Relaxed structures: Fm-3m Au(110) on Pa-3 ZnSe2(110)

9 cells of Au(110) on 2 of ZnSe2(110), with [1-10] along [1-10]; the film is strained by +1.8% and +1.8% in the plane and −2.2% along its normal. The learned potential PET-MAD placed the film on the substrate, for up to three pairs of terminations. DFT then relaxed up to 6 Å on each side of the interface, with the rest of the substrate held and the rest of the film rigid, and the same atoms of each slab alone.

The interface (Au72Se80Zn40), relaxed in r2SCAN+rVV10:
192
Lattice="0 8.881 0 -12.5597 0 0 0 0 48" pbc="T T F"
Se -7.292 6.658 7.346
Se -1.012 6.658 7.346
Se -7.043 1.338 8.26
Se -0.763 1.338 8.26
Se -11.754 3.151 8.331
Se -5.474 3.151 8.331
Zn -9.334 6.68 8.684
Zn -3.054 6.68 8.684
Zn -9.315 2.303 8.837
Zn -3.035 2.303 8.837
Se -11.956 6.737 9.118
Se -5.676 6.737 9.118
Se -8.69 4.518 9.73
Se -2.41 4.518 9.73
Zn -6.343 0.055 10.412
Zn -0.063 0.055 10.412
Zn -12.393 4.402 10.499
Zn -6.113 4.402 10.499
Se -10.175 0.927 10.676
Se -3.895 0.927 10.676
Se -8.739 7.939 10.727
Se -2.459 7.939 10.727
Se -10.096 4.444 11.646
Se -3.816 4.444 11.646
Se -6.946 2.226 11.856
Se -0.667 2.226 11.856
Zn -9.42 2.22 12.838
Zn -3.14 2.22 12.838
Se -6.963 5.694 12.838
Se -0.683 5.694 12.838
Zn -9.42 6.661 12.838
Zn -3.14 6.661 12.838
Se -11.876 7.627 12.838
Se -5.596 7.627 12.838
Se -11.876 2.22 13.805
Se -5.596 2.22 13.805
Se -8.736 0 14.092
Se -2.457 0 14.092
Zn -6.28 0 15.058
Zn 0 0 15.058
Se -8.736 3.474 15.058
Se -2.457 3.474 15.058
Zn -6.28 4.441 15.058
Zn 0 4.441 15.058
Se -10.103 5.407 15.058
Se -3.823 5.407 15.058
Se -10.103 0 16.025
Se -3.823 0 16.025
Se -6.963 6.661 16.312
Se -0.683 6.661 16.312
Se -6.963 1.254 17.279
Se -0.683 1.254 17.279
Zn -9.42 2.22 17.279
Zn -3.14 2.22 17.279
Se -11.876 3.187 17.279
Se -5.596 3.187 17.279
Zn -9.42 6.661 17.279
Zn -3.14 6.661 17.279
Se -11.876 6.661 18.245
Se -5.596 6.661 18.245
Se -8.736 4.441 18.533
Se -2.457 4.441 18.533
Zn -6.28 0 19.499
Zn 0 0 19.499
Se -10.103 0.966 19.499
Se -3.823 0.966 19.499
Zn -6.28 4.441 19.499
Zn 0 4.441 19.499
Se -8.736 7.915 19.499
Se -2.457 7.915 19.499
Se -10.103 4.441 20.465
Se -3.823 4.441 20.465
Se -6.963 2.22 20.753
Se -0.683 2.22 20.753
Zn -9.42 2.22 21.719
Zn -3.14 2.22 21.719
Se -6.963 5.694 21.719
Se -0.683 5.694 21.719
Zn -9.42 6.661 21.719
Zn -3.14 6.661 21.719
Se -11.876 7.627 21.719
Se -5.596 7.627 21.719
Se -11.876 2.22 22.686
Se -5.596 2.22 22.686
Se -8.736 0 22.973
Se -2.457 0 22.973
Zn -6.306 0.022 23.868
Se -2.391 3.51 23.862
Zn -12.504 4.448 23.933
Zn -6.448 4.442 23.856
Se -3.788 5.421 23.91
Se -10.114 5.442 24.029
Zn -12.453 8.857 23.976
Se -8.835 3.457 24.052
Se -3.808 0.037 24.903
Se -10.055 0.004 24.965
Se -6.999 6.718 25.085
Se -0.639 6.697 25.264
Se -5.532 3.208 25.842
Se -7.025 1.399 26.021
Zn -2.976 2.208 26.013
Zn -3.052 6.698 26.095
Se -11.899 3.215 26.24
Se -0.628 1.221 26.329
Zn -9.297 6.632 26.294
Zn -9.292 2.568 26.637
Se -5.509 6.747 26.916
Se -2.617 4.386 27.339
Se -11.907 6.745 27.292
Zn -6.386 4.606 27.732
Zn -6.145 0.078 27.899
Se -8.732 4.643 27.916
Zn -0.292 4.605 28.172
Se -8.38 8.043 28.41
Se -3.943 0.993 28.458
Se -2.826 7.711 28.512
Se -9.771 1.098 28.621
Zn -0.431 8.74 28.568
Se -4.395 3.897 28.931
Se -11.48 3.223 29.761
Au -0.444 1.444 30.616
Au -8.404 4.629 30.685
Au -8.439 1.715 30.774
Au -0.416 4.949 30.781
Au -12.5 7.653 30.848
Au -8.507 7.515 30.906
Au -4.29 7.528 30.863
Au -4.22 1.581 30.994
Au -4.128 4.707 31.18
Au -6.395 0.177 32.07
Au -6.383 3.127 32.062
Au -6.374 6.11 32.128
Au -10.511 0.237 32.198
Au -2.078 3.105 32.206
Au -10.512 3.207 32.219
Au -10.567 6.109 32.164
Au -2.169 0.172 32.252
Au -2.146 6.246 32.321
Au -8.413 4.671 33.548
Au -8.408 1.686 33.599
Au -0.028 1.703 33.599
Au -0.063 4.659 33.645
Au -8.446 7.609 33.645
Au -4.307 1.751 33.698
Au -0.017 7.632 33.701
Au -4.312 7.655 33.662
Au -4.295 4.677 33.801
Au -6.368 0.238 35.049
Au -10.5 3.194 35.027
Au -10.516 6.125 35.048
Au -10.523 0.25 35.056
Au -2.171 0.245 35.065
Au -6.409 3.196 35.052
Au -2.129 3.182 35.064
Au -6.394 6.162 35.064
Au -2.164 6.171 35.1
Au -8.448 1.717 36.499
Au -4.262 1.717 36.499
Au -0.075 1.717 36.499
Au -8.448 4.677 36.499
Au -4.262 4.677 36.499
Au -0.075 4.677 36.499
Au -8.448 7.638 36.499
Au -4.262 7.638 36.499
Au -0.075 7.638 36.499
Au -10.542 0.236 37.862
Au -6.356 0.236 37.862
Au -2.169 0.236 37.862
Au -10.542 3.197 37.862
Au -6.356 3.197 37.862
Au -2.169 3.197 37.862
Au -10.542 6.157 37.862
Au -6.356 6.157 37.862
Au -2.169 6.157 37.862
Au -8.447 1.713 39.454
Au -4.261 1.713 39.454
Au -0.074 1.713 39.454
Au -8.447 4.674 39.454
Au -4.261 4.674 39.454
Au -0.074 4.674 39.454
Au -8.447 7.634 39.454
Au -4.261 7.634 39.454
Au -0.074 7.634 39.454
Au -10.539 0.233 40.633
Au -6.353 0.233 40.633
Au -2.166 0.233 40.633
Au -10.539 3.193 40.633
Au -6.353 3.193 40.633
Au -2.166 3.193 40.633
Au -10.539 6.153 40.633
Au -6.353 6.153 40.633
Au -2.166 6.153 40.633

The strained slab of Fm-3m Au(110) alone (Au72), relaxed in r2SCAN+rVV10:
72
Lattice="0 8.881 0 -12.5597 0 0 0 0 23.04" pbc="T T F"
Au -4.267 1.741 6.709
Au -0.09 1.742 6.705
Au -8.461 1.751 6.708
Au -8.46 4.704 6.71
Au -4.264 4.708 6.712
Au -0.091 4.718 6.709
Au -8.456 7.678 6.71
Au -4.276 7.673 6.707
Au -0.084 7.67 6.701
Au -10.552 0.267 7.864
Au -6.364 0.268 7.865
Au -2.176 0.259 7.872
Au -10.559 3.227 7.854
Au -6.359 3.224 7.856
Au -2.174 3.222 7.862
Au -10.547 6.188 7.859
Au -6.365 6.183 7.852
Au -2.179 6.19 7.86
Au -8.45 1.72 9.462
Au -4.264 1.724 9.464
Au -0.076 1.725 9.461
Au -8.45 4.681 9.462
Au -4.266 4.684 9.464
Au -0.075 4.681 9.464
Au -8.449 7.639 9.463
Au -4.265 7.641 9.462
Au -0.078 7.641 9.459
Au -10.543 0.235 10.798
Au -6.355 0.236 10.799
Au -2.168 0.237 10.801
Au -10.539 3.195 10.797
Au -6.357 3.197 10.797
Au -2.169 3.198 10.799
Au -10.543 6.157 10.798
Au -6.356 6.157 10.798
Au -2.168 6.156 10.798
Au -8.448 1.71 12.259
Au -4.262 1.71 12.259
Au -0.075 1.71 12.259
Au -8.448 4.67 12.259
Au -4.262 4.67 12.259
Au -0.075 4.67 12.259
Au -8.448 7.63 12.259
Au -4.262 7.63 12.259
Au -0.075 7.63 12.259
Au -10.542 0.229 13.621
Au -6.355 0.229 13.621
Au -2.169 0.229 13.621
Au -10.542 3.189 13.621
Au -6.355 3.189 13.621
Au -2.169 3.189 13.621
Au -10.542 6.15 13.621
Au -6.355 6.15 13.621
Au -2.169 6.15 13.621
Au -8.447 1.706 15.213
Au -4.26 1.706 15.213
Au -0.074 1.706 15.213
Au -8.447 4.666 15.213
Au -4.26 4.666 15.213
Au -0.074 4.666 15.213
Au -8.447 7.627 15.213
Au -4.26 7.627 15.213
Au -0.074 7.627 15.213
Au -10.539 0.225 16.393
Au -6.352 0.225 16.393
Au -2.166 0.225 16.393
Au -10.539 3.186 16.393
Au -6.352 3.186 16.393
Au -2.166 3.186 16.393
Au -10.539 6.146 16.393
Au -6.352 6.146 16.393
Au -2.166 6.146 16.393
